Relaxed structures from a DFT study of Y on Al's site next to a vacancy of Al in AlN (P63mc)

They can include metastable forms and reference structures, such as a clean host or a free molecule. Learned potentials proposed many of the starting structures, and made any amorphous part.

A periodic cell (Al78N80Y, charge -3), relaxed in HSE06:
159
Lattice="-12.4285 0 0 6.2142 -5.3817 9.9579 -1.5536 13.4542 0" pbc="T T T"
Al -12.404 1.783 0
Al -10.864 4.457 0
Al -12.416 7.151 0.007
Al -9.315 7.153 0.005
Al -10.875 9.883 0
Al -7.789 9.876 0
Al -6.248 12.564 0.005
N -1.789 -0.73 1.802
N -1.535 9.555 1.798
N -7.684 -0.892 1.901
N -4.687 -0.888 1.902
N -6.218 1.804 1.9
N -0.006 1.801 1.92
N -9.26 1.876 1.904
N -3.147 1.858 1.891
N -10.86 4.469 1.913
N -7.74 4.514 1.895
N -4.683 4.49 1.885
N -1.566 4.484 1.896
N -3.143 7.116 1.891
N 0.036 7.102 1.907
N -9.311 7.158 1.909
N -6.212 7.186 1.886
N -10.872 9.85 1.923
N -7.765 9.86 1.91
N -4.649 9.875 1.891
Y -1.397 11.74 1.967
N -10.551 -0.707 2.527
Al -7.775 0.887 2.487
Al -4.667 0.906 2.477
Al -1.602 0.959 2.485
Al -9.28 3.624 2.498
Al -6.217 3.586 2.49
Al -3.129 3.618 2.486
Al -0.009 3.595 2.486
Al -10.851 6.251 2.506
Al -7.749 6.29 2.499
Al -4.686 6.266 2.494
Al -1.56 6.273 2.479
Al -3.112 8.913 2.473
Al 0.027 8.892 2.49
Al -9.316 8.953 2.499
Al -6.203 8.972 2.487
Al -7.744 11.658 2.5
Al -4.688 11.686 2.482
Al -10.802 1.041 2.552
Al -10.721 11.649 2.557
N -6.177 -1.799 4.399
N -3.105 -1.79 4.381
N -0.022 -1.81 4.406
N -7.762 0.893 4.399
N -4.657 0.899 4.387
N -1.563 0.921 4.391
N -9.293 3.626 4.406
N -6.216 3.589 4.395
N -3.116 3.601 4.388
N -0.019 3.623 4.39
N -7.751 6.283 4.397
N -4.675 6.279 4.391
N -1.564 6.285 4.38
N 1.565 6.278 4.408
N -9.298 8.936 4.399
N -6.202 8.963 4.385
N -3.109 8.956 4.369
N 0.012 8.953 4.388
N -9.188 -1.87 4.472
N 1.554 1.053 4.469
Al 1.6 -0.871 4.63
Al -7.723 -0.905 5.017
Al -4.64 -0.899 4.988
Al -1.525 -0.903 4.953
Al -9.297 1.826 5.005
Al -6.211 1.79 4.977
Al -3.112 1.804 4.984
Al -0.019 1.83 5
Al -7.75 4.508 5.018
Al -4.666 4.493 4.992
Al -1.569 4.502 4.985
Al 1.554 4.482 4.98
Al -9.299 7.161 5.016
Al -6.214 7.181 5.032
Al -3.119 7.18 4.985
Al -0.007 7.172 4.979
Al 1.574 9.832 5.002
Al -7.753 9.86 4.987
Al -4.648 9.868 4.975
Al -1.552 9.886 4.952
N 1.57 -0.888 6.797
N -6.215 -3.589 6.865
N -3.096 -3.589 6.86
N 0 -3.603 6.868
N 3.101 -3.61 6.892
N -7.738 -0.892 6.907
N -4.651 -0.903 6.887
N -1.56 -0.886 6.867
N -6.205 1.782 6.874
N -3.114 1.799 6.882
N -0.021 1.812 6.896
N 3.13 1.798 6.89
N -7.761 4.49 6.917
N -4.664 4.479 6.866
N -1.568 4.49 6.884
N 1.543 4.478 6.872
N -9.314 7.166 6.914
N -6.23 7.17 6.918
N -3.117 7.18 6.865
N -0.017 7.169 6.868
Al 0.029 -1.781 7.385
Al 3.091 -1.782 7.408
Al 1.552 0.874 7.405
Al -6.199 -1.812 7.497
Al -3.093 -1.807 7.477
Al -7.759 0.896 7.481
Al -4.656 0.887 7.476
Al -1.56 0.894 7.467
Al -6.198 3.58 7.465
Al -3.123 3.596 7.493
Al -0.015 3.596 7.481
Al 3.097 3.584 7.464
Al -1.58 6.287 7.485
Al 1.536 6.275 7.456
Al -3.112 8.968 7.472
Al -0.01 8.964 7.467
Al 3.116 8.979 7.466
Al -7.752 6.286 7.637
Al -4.673 6.283 7.556
Al -6.208 8.966 7.552
N 4.642 -4.445 9.345
N -4.662 -4.286 9.343
N 0.003 -1.798 9.329
N 3.095 -1.779 9.339
N 1.531 0.878 9.333
N -6.192 3.536 9.343
N 3.038 3.514 9.338
N -4.513 6.17 9.346
N 1.465 6.27 9.332
N -1.55 -4.484 9.37
N 1.545 -4.479 9.371
N -6.235 -1.764 9.39
N -3.074 -1.763 9.37
N -4.652 0.874 9.373
N -1.547 0.895 9.366
N 4.655 0.9 9.38
N -3.097 3.541 9.386
N -0.015 3.592 9.375
N -1.545 6.282 9.37
N 4.444 6.146 9.486
Al -0.015 -3.584 9.945
Al 3.096 -3.565 9.942
Al -1.532 -0.895 9.942
Al 1.539 -0.903 9.926
Al 4.645 -0.897 9.947
Al 0 1.796 9.937
Al 3.074 1.755 9.947
Al 4.625 4.353 9.882
Al 1.547 4.492 9.943
Al 2.988 7.208 9.883
Al -3.128 -3.593 9.955
Al -3.147 7.156 9.955

A periodic cell (Al78N80Y, charge -2, net moment 1 μB), relaxed in HSE06:
159
Lattice="-12.4285 0 0 6.2142 -5.3817 9.9579 -1.5536 13.4542 0" pbc="T T T"
Al -12.423 1.822 0.011
Al -9.307 1.836 0.007
Al -10.878 4.494 0.007
Al -12.425 7.185 0.013
Al -9.3 7.152 0.021
Al -10.791 9.776 0.009
Al -1.572 9.834 0.003
Al -4.657 9.87 0.008
Al -9.207 12.528 0.013
Al -3.11 12.542 0.014
Al -6.191 12.552 0.018
Y -12.211 12.443 0.407
N -7.656 -0.805 1.824
N -10.891 9.703 1.821
N -4.655 -0.904 1.91
N -1.603 -0.9 1.913
N -9.34 1.814 1.912
N -6.21 1.827 1.898
N -3.112 1.792 1.899
N -0.029 1.848 1.912
N -10.879 4.498 1.908
N -7.759 4.49 1.897
N -4.66 4.492 1.885
N -1.575 4.493 1.889
N -9.298 7.153 1.913
N -6.207 7.176 1.894
N -3.119 7.174 1.891
N -0.027 7.155 1.906
N -7.767 9.863 1.896
N -4.668 9.864 1.909
N -1.572 9.874 1.908
N 1.369 -0.785 2.534
Al -7.779 0.872 2.467
Al -4.679 0.891 2.474
Al -1.552 0.894 2.495
Al -9.316 3.606 2.492
Al -6.211 3.594 2.48
Al -3.115 3.583 2.474
Al -0.019 3.625 2.492
Al -10.876 6.302 2.486
Al -7.757 6.281 2.493
Al -4.664 6.279 2.482
Al -1.568 6.28 2.48
Al -9.36 8.996 2.468
Al -6.229 8.972 2.49
Al -3.115 8.964 2.489
Al 0.02 8.992 2.471
Al -7.827 11.679 2.467
Al -4.692 11.658 2.504
Al -10.913 1.021 2.626
Al -1.671 11.633 2.625
N -6.223 -1.794 4.389
N -3.138 -1.795 4.405
N -7.774 0.921 4.389
N -4.669 0.898 4.383
N -1.555 0.898 4.401
N -9.31 3.621 4.394
N -6.215 3.595 4.381
N -3.107 3.585 4.375
N -0.014 3.621 4.393
N -7.752 6.287 4.396
N -4.664 6.274 4.385
N -1.561 6.28 4.379
N 1.558 6.287 4.39
N -9.321 8.964 4.388
N -6.221 8.966 4.395
N -3.127 8.955 4.386
N -0.02 8.963 4.389
N -0.128 -1.858 4.496
N 1.545 1.045 4.498
Al 1.49 -0.859 4.587
N -9.328 -1.795 4.654
Al -7.746 -0.865 4.968
Al -4.682 -0.897 4.977
Al -1.602 -0.894 5.027
Al -9.301 1.834 5.015
Al -6.217 1.801 4.968
Al -3.116 1.791 4.97
Al -0.03 1.839 5.024
Al -7.758 4.5 4.983
Al -4.66 4.477 4.963
Al -1.565 4.497 4.974
Al 1.554 4.497 4.979
Al -9.311 7.179 4.977
Al -6.207 7.179 5.002
Al -3.109 7.173 4.967
Al -0.003 7.176 4.966
Al -1.573 9.832 5.016
Al 1.543 9.822 4.971
Al -7.778 9.869 4.976
Al -4.67 9.865 4.984
N 1.547 -0.894 6.823
N -4.65 4.455 6.843
N -3.08 7.179 6.847
N -6.21 -3.591 6.882
N -3.105 -3.586 6.879
N 0.002 -3.613 6.902
N 3.111 -3.609 6.887
N -7.757 -0.887 6.882
N -4.666 -0.897 6.883
N -1.574 -0.889 6.91
N -6.209 1.793 6.87
N -3.109 1.783 6.866
N -0.02 1.811 6.909
N 3.125 1.81 6.904
N -7.761 4.487 6.877
N -1.55 4.484 6.866
N 1.559 4.487 6.881
N -9.304 7.173 6.88
N -6.187 7.166 6.909
N 0.016 7.171 6.864
Al 0.019 -1.789 7.419
Al 3.083 -1.783 7.411
Al 1.554 0.876 7.415
Al -6.218 -1.795 7.471
Al -3.114 -1.795 7.482
Al -7.76 0.902 7.474
Al -4.661 0.899 7.47
Al -1.56 0.899 7.486
Al -6.207 3.588 7.461
Al -3.095 3.575 7.459
Al 0.003 3.598 7.482
Al 3.114 3.596 7.48
Al -4.604 6.245 7.454
Al -7.753 6.276 7.505
Al -1.536 6.276 7.459
Al 1.566 6.282 7.471
Al -6.206 8.97 7.504
Al -3.11 8.961 7.474
Al 0.004 8.958 7.477
Al 3.116 8.966 7.477
N 0.004 -1.802 9.347
N 3.108 -1.798 9.344
N 1.554 0.886 9.345
N -3.036 3.516 9.336
N -6.216 3.583 9.346
N -4.385 6.116 9.269
N -1.464 6.255 9.336
N -1.559 -4.483 9.356
N 1.56 -4.492 9.377
N 4.672 -4.488 9.381
N -4.647 -4.373 9.375
N -6.223 -1.769 9.37
N -3.099 -1.761 9.378
N -4.657 0.902 9.373
N -1.537 0.887 9.377
N 4.663 0.902 9.37
N 0.02 3.583 9.373
N 3.092 3.567 9.375
N -7.839 6.215 9.377
N 1.559 6.276 9.366
Al 1.553 -0.905 9.929
Al 4.648 -0.891 9.944
Al 0.013 1.79 9.947
Al 3.097 1.779 9.944
Al -0.004 -3.593 9.956
Al 3.112 -3.587 9.952
Al -1.532 -0.897 9.951
Al -1.538 4.476 9.955

A periodic cell (Al78N80Y, net moment 3 μB), relaxed in HSE06:
159
Lattice="-12.4285 0 0 6.2142 -5.3817 9.9579 -1.5536 13.4542 0" pbc="T T T"
Al -12.422 1.792 0.001
Al -9.324 1.786 0
Al -6.218 1.763 0.001
Al -3.087 1.758 0.004
Al -7.749 4.427 0.022
Al -10.868 4.484 0.003
Al -9.368 7.211 0.027
Al -7.829 9.908 0.027
Al -4.603 9.88 0.024
Al -1.532 9.881 0.001
Al -6.214 12.548 0
Al -3.088 12.555 0.004
N -4.665 4.174 1.803
N -2.862 7.331 1.806
N -10.866 -0.876 1.898
N -7.798 -0.887 1.898
N -4.661 -0.909 1.9
N -1.536 -0.909 1.906
N -6.246 1.723 1.9
N -3.074 1.725 1.902
N -9.327 1.798 1.9
N 0.005 1.792 1.904
N -10.875 4.481 1.909
N -7.761 4.481 1.916
N -1.561 4.485 1.897
N -9.407 7.191 1.902
N 0.035 7.183 1.893
N -10.88 9.88 1.899
N -4.655 9.863 1.913
N -1.513 9.922 1.898
N -7.831 9.952 1.902
Y -4.727 6.307 2.129
N -6.587 7.398 2.061
Al -10.873 0.904 2.498
Al -7.798 0.884 2.503
Al -4.658 0.883 2.483
Al -1.529 0.875 2.501
Al -6.229 3.499 2.492
Al -3.088 3.511 2.477
Al -9.33 3.575 2.5
Al -0.005 3.582 2.491
Al -10.905 6.272 2.504
Al -7.932 6.262 2.529
Al -1.501 6.296 2.481
Al -9.337 8.982 2.501
Al -3.045 9.026 2.494
Al 0.006 8.973 2.484
Al -6.285 9.134 2.527
Al -10.887 11.665 2.497
Al -7.797 11.715 2.498
Al -4.651 11.673 2.491
Al -1.527 11.684 2.501
N -9.328 -1.791 4.401
N -6.22 -1.78 4.394
N -3.106 -1.79 4.387
N 0.012 -1.788 4.402
N -7.781 0.898 4.404
N -4.66 0.893 4.383
N -1.541 0.895 4.404
N 1.555 0.898 4.398
N -9.323 3.581 4.397
N -6.219 3.576 4.386
N -3.109 3.581 4.376
N -0.002 3.582 4.396
N -7.796 6.271 4.412
N -4.678 6.287 4.444
N -1.553 6.281 4.382
N 1.546 6.278 4.398
N -9.323 8.972 4.397
N -6.223 9.002 4.412
N -3.101 8.981 4.389
N 0 8.965 4.385
Al -7.774 -0.895 4.986
Al -4.659 -0.896 4.981
Al -1.55 -0.902 4.975
Al 1.556 -0.885 5.011
Al -9.332 1.79 5.01
Al -6.213 1.787 4.977
Al -3.108 1.793 4.968
Al 0.012 1.789 5
Al -7.765 4.473 4.983
Al -4.664 4.49 4.971
Al -1.564 4.487 4.962
Al 1.553 4.485 4.974
Al -9.339 7.182 4.999
Al -6.225 7.184 4.981
Al -3.118 7.175 4.971
Al -0.007 7.176 4.985
Al -7.784 9.884 4.998
Al -4.651 9.874 4.986
Al -1.545 9.867 4.98
Al 1.547 9.865 4.979
N -6.218 -3.583 6.889
N -3.104 -3.586 6.882
N 0.005 -3.598 6.874
N 3.107 -3.601 6.872
N -7.761 -0.903 6.874
N -4.655 -0.899 6.88
N -1.553 -0.905 6.865
N 1.555 -0.891 6.914
N -6.206 1.792 6.869
N -3.105 1.797 6.863
N 0.015 1.787 6.918
N 3.1 1.791 6.913
N -7.758 4.485 6.875
N -4.66 4.476 6.879
N -1.562 4.486 6.861
N 1.557 4.488 6.865
N -9.326 7.174 6.889
N -6.226 7.187 6.882
N -3.104 7.179 6.875
N 0 7.17 6.884
Al -1.55 0.894 7.425
Al -0.001 3.59 7.423
Al -4.665 6.281 7.441
Al -6.21 -1.791 7.476
Al -3.103 -1.794 7.471
Al -0.006 -1.806 7.454
Al 3.12 -1.807 7.458
Al -7.755 0.89 7.454
Al -4.654 0.897 7.459
Al -6.21 3.583 7.464
Al -3.108 3.587 7.458
Al 3.112 3.599 7.454
Al -7.766 6.28 7.467
Al -1.559 6.279 7.46
Al 1.552 6.275 7.472
Al -6.215 8.974 7.469
Al -3.106 8.966 7.464
Al 0.002 8.964 7.47
Al 3.108 8.967 7.474
Al 1.553 0.896 7.605
N 3.159 -1.857 9.339
N -0.017 -1.837 9.341
N -1.76 0.776 9.301
N 4.727 0.88 9.335
N 3.131 3.621 9.341
N -0.006 3.844 9.299
N -4.658 -4.482 9.367
N -1.563 -4.489 9.361
N 1.559 -4.497 9.372
N 4.679 -4.501 9.368
N -6.2 -1.798 9.374
N -3.107 -1.804 9.374
N -4.653 0.892 9.356
N -6.208 3.586 9.367
N -3.115 3.596 9.368
N -7.757 6.284 9.364
N -4.665 6.281 9.354
N -1.566 6.297 9.36
N 1.565 6.285 9.375
N 1.701 0.806 9.493
Al 1.58 -1.015 9.894
Al 4.667 -0.903 9.946
Al 3.21 1.827 9.896
Al -6.195 1.794 9.957
Al -4.671 4.499 9.956
Al -6.21 7.182 9.953
Al -3.125 7.183 9.953

A periodic cell (Al78N80Y, charge +1, net moment 2 μB), relaxed in HSE06:
159
Lattice="-12.4285 0 0 6.2142 -5.3817 9.9579 -1.5536 13.4542 0" pbc="T T T"
Al -12.511 2.005 0.023
Al -11.038 4.456 0.012
Al -4.656 4.475 0.002
Al -1.664 4.564 0.017
Al -9.333 7.143 0.016
Al -6.198 7.188 0.002
Al -7.753 9.838 0.001
Al -4.652 9.883 0.001
Al -3.092 12.56 0.002
Al -7.53 4.575 0.102
N -7.756 -0.922 1.894
N -4.654 -0.895 1.895
N -1.542 -0.885 1.9
N -6.205 1.789 1.895
N -3.094 1.799 1.896
N 0.002 1.813 1.898
N -10.891 4.48 1.888
N -7.781 4.478 1.906
N -4.679 4.481 1.904
N -1.576 4.497 1.911
N -9.323 7.159 1.911
N -6.22 7.164 1.9
N -3.117 7.172 1.895
N 0 7.174 1.889
N -7.763 9.85 1.904
N -10.87 9.865 1.897
N -4.659 9.869 1.905
N -1.537 9.88 1.887
N -10.862 -0.856 2.025
N -9.333 1.79 2.172
Al -7.727 0.859 2.464
Al -4.652 0.896 2.476
Al -1.559 0.896 2.499
Al -9.345 3.629 2.518
Al -6.205 3.555 2.513
Al -3.117 3.587 2.498
Al -0.025 3.607 2.521
Al -10.887 6.285 2.494
Al -7.768 6.301 2.524
Al -4.663 6.279 2.499
Al -1.558 6.291 2.492
Al -9.326 8.967 2.484
Al -6.211 8.964 2.485
Al -3.086 8.972 2.455
Al 0.005 8.974 2.483
Al -10.864 11.654 2.511
Al -7.757 11.651 2.474
Al -4.653 11.672 2.472
Al -1.545 11.664 2.498
Al -10.933 0.902 2.61
N -3.074 8.956 4.334
N -9.322 -1.8 4.407
N -6.223 -1.781 4.368
N -3.11 -1.78 4.368
N -0.017 -1.797 4.409
N -7.773 0.904 4.382
N -4.663 0.905 4.379
N -1.554 0.896 4.404
N -9.324 3.61 4.405
N -6.222 3.588 4.394
N -3.109 3.585 4.39
N -0.004 3.591 4.406
N -7.752 6.287 4.419
N -4.666 6.283 4.406
N -1.542 6.275 4.381
N 1.556 6.275 4.387
N -9.327 8.966 4.379
N -6.216 8.968 4.395
N 0.007 8.968 4.383
N 1.533 0.917 4.47
Al -4.672 -0.892 4.945
Al -7.788 9.885 4.931
Al -4.614 9.861 4.874
Al -7.779 -0.89 4.968
Al -1.565 -0.903 4.988
Al 1.545 -0.908 4.983
Al -9.318 1.807 4.994
Al -6.217 1.79 4.98
Al -3.114 1.793 4.981
Al -0.023 1.807 5.025
Al -7.762 4.489 5
Al -4.66 4.479 4.976
Al -1.562 4.492 4.987
Al 1.545 4.495 5.002
Al -9.326 7.181 4.98
Al -6.201 7.188 5.012
Al -3.088 7.181 4.961
Al 0.003 7.179 4.98
Al -1.549 9.857 4.978
Al 1.552 9.862 4.984
N -3.02 -3.609 6.727
N -6.235 -3.542 6.829
N -4.683 -0.902 6.849
N -3.069 7.164 6.837
N 0.014 -3.596 6.871
N 3.115 -3.587 6.886
N -7.804 -0.869 6.859
N -1.599 -0.925 6.928
N 1.531 -0.898 6.886
N -6.217 1.79 6.882
N -3.113 1.78 6.882
N -0.022 1.789 6.913
N 3.097 1.812 6.888
N -7.756 4.494 6.886
N -4.656 4.466 6.862
N -1.553 4.474 6.882
N 1.554 4.49 6.893
N -9.314 7.189 6.871
N 0.016 7.175 6.875
N -6.184 7.246 6.991
Al -6.163 9.128 7.253
Al -3.159 -1.886 7.355
Al -6.265 -1.751 7.448
Al -4.578 6.249 7.438
Al -0.012 -1.819 7.454
Al 3.09 -1.79 7.457
Al -7.784 0.914 7.467
Al -4.665 0.883 7.455
Al -1.574 0.88 7.468
Al 1.547 0.896 7.465
Al -6.205 3.587 7.471
Al -3.101 3.574 7.474
Al -0.001 3.591 7.48
Al 3.11 3.602 7.484
Al -7.779 6.285 7.479
Al -1.531 6.274 7.468
Al 1.563 6.289 7.475
Al -3.087 8.945 7.5
Al 0.005 8.966 7.474
Al 3.121 8.981 7.451
N -3.822 -2.383 9.14
N -4.494 -3.586 9.152
N -1.472 -4.594 9.34
N -6.396 -1.665 9.347
N -4.472 6.182 9.308
N -7.799 6.282 9.347
N 1.589 -4.484 9.372
N 4.736 -4.463 9.364
N -0.002 -1.825 9.364
N 3.074 -1.792 9.363
N -4.651 0.841 9.364
N -1.564 0.861 9.378
N 1.543 0.886 9.373
N 4.63 0.945 9.365
N -3.083 3.53 9.374
N -6.195 3.583 9.365
N 0.018 3.575 9.376
N 3.111 3.605 9.379
N -1.47 6.223 9.363
N 1.575 6.292 9.372
Y -6.023 7.581 9.799
Al -0.036 -3.649 9.943
Al -6.221 1.795 9.949
Al 4.682 4.511 9.948
Al -2.993 7.144 9.938
Al 3.118 -3.584 9.951
Al 3.088 1.821 9.957
Al -4.626 4.457 9.955
Al 0.026 7.176 9.951

A periodic cell (Al78N80Y, net moment 1 μB), relaxed in HSE06:
159
Lattice="-12.4285 0 0 6.2142 -5.3817 9.9579 -1.5536 13.4542 0" pbc="T T T"
Al -12.532 1.983 0.015
Al -7.727 4.548 0.019
Al -4.684 4.487 0.003
Al -1.643 4.562 0.013
Al -9.314 7.14 0.005
Al -6.187 7.197 0.006
N -7.754 -0.919 1.895
N -4.651 -0.888 1.892
N -1.541 -0.882 1.895
N -6.202 1.795 1.898
N -3.096 1.802 1.897
N -0.001 1.812 1.896
N -10.883 4.483 1.894
N -7.761 4.498 1.91
N -4.666 4.491 1.907
N -1.57 4.502 1.911
N -9.315 7.166 1.907
N -6.203 7.182 1.908
N -3.108 7.18 1.897
N 0.003 7.181 1.891
N -10.868 9.87 1.894
N -7.757 9.858 1.905
N -4.652 9.878 1.902
N -1.537 9.883 1.885
N -10.863 -0.86 2.037
N -9.327 1.796 2.17
Al -7.723 0.867 2.464
Al -4.653 0.901 2.482
Al -1.559 0.9 2.498
Al -9.322 3.644 2.5
Al -6.21 3.578 2.49
Al -3.112 3.593 2.494
Al -0.014 3.612 2.506
Al -10.878 6.285 2.48
Al -7.754 6.297 2.504
Al -4.656 6.284 2.497
Al -1.552 6.294 2.489
Al -9.321 8.968 2.476
Al -6.203 8.973 2.489
Al -3.086 8.979 2.46
Al 0.007 8.979 2.481
Al -10.859 11.658 2.516
Al -7.752 11.659 2.477
Al -4.652 11.678 2.475
Al -1.548 11.667 2.504
Al -10.929 0.907 2.599
N -3.077 8.964 4.341
N -9.316 -1.796 4.41
N -6.212 -1.775 4.372
N -3.104 -1.778 4.365
N -0.016 -1.794 4.409
N -7.766 0.903 4.384
N -4.656 0.899 4.387
N -1.55 0.897 4.401
N -9.319 3.609 4.398
N -6.213 3.586 4.386
N -3.102 3.585 4.389
N -0.001 3.593 4.398
N -7.75 6.291 4.41
N -4.658 6.284 4.404
N -1.54 6.279 4.38
N 1.557 6.28 4.38
N -9.329 8.971 4.371
N -6.212 8.975 4.4
N 0.006 8.974 4.382
N 1.538 0.92 4.462
Al -7.789 9.889 4.928
Al -4.615 9.873 4.9
Al -7.77 -0.888 4.975
Al -4.655 -0.898 4.975
Al -1.564 -0.902 5.001
Al 1.546 -0.903 4.983
Al -9.313 1.809 4.988
Al -6.209 1.792 4.977
Al -3.108 1.793 4.985
Al -0.018 1.81 5.018
Al -7.755 4.489 4.982
Al -4.655 4.477 4.968
Al -1.556 4.492 4.983
Al 1.551 4.496 4.989
Al -9.323 7.184 4.968
Al -6.199 7.185 5.001
Al -3.086 7.186 4.96
Al 0.006 7.183 4.975
Al -1.55 9.864 4.984
Al 1.553 9.867 4.984
N -3.032 -3.605 6.751
N -6.25 -3.543 6.815
N -3.068 7.168 6.835
N 0.01 -3.588 6.874
N 3.107 -3.581 6.883
N -7.794 -0.87 6.866
N -4.662 -0.915 6.882
N -1.586 -0.919 6.92
N 1.536 -0.893 6.885
N -6.208 1.787 6.88
N -3.106 1.781 6.882
N -0.011 1.796 6.902
N 3.105 1.811 6.883
N -7.754 4.488 6.874
N -4.65 4.462 6.855
N -1.548 4.478 6.88
N 1.558 4.494 6.884
N -9.319 7.192 6.861
N 0.014 7.182 6.871
N -6.189 7.223 6.969
Al -6.186 9.104 7.252
Al -4.578 6.246 7.428
Al 3.111 8.985 7.448
Al -3.134 -1.891 7.482
Al -6.253 -1.758 7.464
Al -0.012 -1.807 7.474
Al 3.092 -1.784 7.464
Al -7.775 0.915 7.468
Al -4.654 0.878 7.471
Al -1.561 0.887 7.486
Al 1.551 0.901 7.468
Al -6.201 3.585 7.465
Al -3.096 3.573 7.474
Al 0.006 3.593 7.48
Al 3.112 3.601 7.475
Al -7.786 6.278 7.46
Al -1.532 6.277 7.467
Al 1.56 6.292 7.468
Al -3.095 8.951 7.505
Al -0.002 8.974 7.476
N -4.612 -3.757 9.13
N -3.908 -2.585 9.176
N -1.469 -4.588 9.343
N -4.46 6.173 9.295
N -7.83 6.267 9.33
N 1.575 -4.473 9.372
N 4.697 -4.463 9.36
N -0.023 -1.796 9.377
N 3.072 -1.779 9.369
N -6.364 -1.667 9.36
N -4.656 0.859 9.371
N -1.516 0.935 9.378
N 1.557 0.899 9.371
N 4.637 0.947 9.365
N -3.079 3.539 9.374
N -6.196 3.588 9.362
N 0.03 3.592 9.375
N 3.11 3.604 9.372
N -1.472 6.23 9.362
N 1.565 6.298 9.365
Y -6.053 7.524 9.801
Al -0.047 -3.616 9.943
Al -6.211 1.791 9.948
Al -4.62 4.455 9.95
Al 4.676 4.504 9.944
Al -2.996 7.15 9.936
Al 0.02 7.188 9.949
Al 3.102 -3.573 9.952
Al -4.71 -0.962 9.955
Al 3.095 1.821 9.956
Al -1.533 4.461 9.956
Al 1.566 4.508 9.955
Al 3.106 7.183 9.953

A periodic cell (Al78N80Y, charge +1, net moment 2 μB), relaxed in HSE06:
159
Lattice="-12.4285 0 0 6.2142 -5.3817 9.9579 -1.5536 13.4542 0" pbc="T T T"
Al -12.423 1.795 0.006
Al -9.326 1.785 0.005
Al -6.223 1.756 0
Al -3.088 1.758 0.004
Al -7.762 4.421 0.027
Al -10.871 4.484 0.003
Al -12.409 7.178 -0.001
Al -9.371 7.21 0.022
Al -7.828 9.907 0.024
Al -4.605 9.896 0.029
Al -1.53 9.891 0.002
Al -12.425 12.566 0.001
Al -6.215 12.551 0.001
Al -3.091 12.562 0.007
N -4.666 4.237 1.822
N -2.911 7.302 1.826
N -10.867 -0.879 1.903
N -7.79 -0.892 1.898
N -4.66 -0.91 1.9
N -1.542 -0.905 1.907
N -6.236 1.737 1.898
N -3.081 1.744 1.901
N -9.323 1.799 1.906
N 0.004 1.794 1.908
N -10.872 4.485 1.908
N -7.753 4.486 1.919
N -1.559 4.487 1.898
N -9.388 7.197 1.901
N 0.026 7.181 1.893
N -6.615 7.412 1.864
N -10.882 9.876 1.899
N -7.825 9.929 1.903
N -4.656 9.856 1.918
N -1.522 9.91 1.898
Y -4.793 6.347 2.239
Al -10.872 0.904 2.496
Al -7.788 0.883 2.498
Al -4.656 0.882 2.485
Al -1.535 0.881 2.5
Al -6.23 3.504 2.504
Al -3.086 3.527 2.486
Al -9.328 3.578 2.499
Al -0.001 3.584 2.491
Al -10.903 6.273 2.504
Al -7.92 6.263 2.533
Al -1.508 6.288 2.491
Al -9.345 8.987 2.507
Al -3.05 9.026 2.507
Al 0.004 8.974 2.487
Al -6.28 9.12 2.531
Al -10.884 11.663 2.493
Al -7.79 11.707 2.499
Al -4.652 11.672 2.497
Al -1.533 11.681 2.497
N -9.322 -1.796 4.394
N -6.215 -1.786 4.393
N -3.107 -1.793 4.389
N 0.007 -1.794 4.396
N -7.771 0.896 4.397
N -4.659 0.893 4.384
N -1.544 0.897 4.404
N 1.557 0.898 4.402
N -9.319 3.588 4.393
N -6.215 3.58 4.392
N -3.112 3.587 4.381
N -0.001 3.586 4.397
N -7.785 6.275 4.409
N -1.557 6.283 4.386
N 1.549 6.281 4.395
N -9.321 8.97 4.399
N -6.219 8.991 4.409
N -3.103 8.976 4.396
N 0 8.965 4.387
N -4.684 6.291 4.476
Al -7.769 -0.898 4.979
Al -4.658 -0.897 4.982
Al -1.551 -0.904 4.971
Al 1.558 -0.899 4.981
Al -9.317 1.795 4.982
Al -6.209 1.786 4.979
Al -3.11 1.794 4.968
Al 0.007 1.793 4.982
Al -7.763 4.478 4.988
Al -4.663 4.485 4.992
Al -1.563 4.489 4.966
Al 1.555 4.489 4.972
Al -9.336 7.181 5.001
Al -6.235 7.191 5.019
Al -3.112 7.178 4.993
Al -0.005 7.177 4.987
Al -7.78 9.88 5
Al -4.654 9.873 4.992
Al -1.546 9.864 4.983
Al 1.549 9.863 4.98
N -6.216 -3.583 6.89
N -3.105 -3.587 6.886
N 0.004 -3.599 6.877
N 3.109 -3.601 6.874
N -7.761 -0.902 6.872
N -4.655 -0.898 6.881
N -1.552 -0.907 6.863
N 1.558 -0.906 6.886
N -6.204 1.793 6.872
N -3.105 1.798 6.863
N 0.017 1.787 6.916
N 3.116 1.798 6.885
N -7.758 4.488 6.88
N -4.661 4.477 6.89
N -1.561 4.486 6.863
N 1.56 4.489 6.863
N -9.324 7.174 6.89
N -6.228 7.188 6.902
N -3.103 7.179 6.888
N 0.001 7.17 6.885
Al -0.007 -1.808 7.446
Al 3.123 -1.811 7.446
Al -7.75 0.89 7.443
Al -1.555 0.891 7.411
Al 0 3.596 7.413
Al 3.113 3.603 7.447
Al -6.208 -1.792 7.474
Al -3.104 -1.795 7.47
Al -4.653 0.896 7.459
Al 1.574 0.886 7.455
Al -6.211 3.584 7.469
Al -3.107 3.587 7.462
Al -7.77 6.282 7.478
Al -4.664 6.281 7.455
Al -1.557 6.279 7.466
Al 1.554 6.278 7.472
Al -6.215 8.978 7.481
Al -3.108 8.967 7.47
Al 0.002 8.963 7.47
Al 3.11 8.967 7.473
N -0.021 -1.831 9.343
N 3.148 -1.837 9.338
N -1.768 0.767 9.29
N 4.704 0.881 9.335
N 3.124 3.624 9.343
N -0.001 3.852 9.291
N -4.66 -4.48 9.376
N -1.565 -4.489 9.367
N 1.558 -4.491 9.372
N 4.677 -4.493 9.37
N -6.204 -1.795 9.374
N -3.11 -1.804 9.375
N 1.796 0.753 9.38
N -4.66 0.893 9.358
N -6.214 3.585 9.37
N -3.114 3.593 9.368
N -7.761 6.288 9.372
N -4.667 6.28 9.363
N -1.564 6.296 9.365
N 1.564 6.29 9.376
Al 1.564 -1.07 9.927
Al 3.251 1.871 9.93
Al 4.672 -0.905 9.952
Al -4.672 4.497 9.956
Al -3.124 7.181 9.955
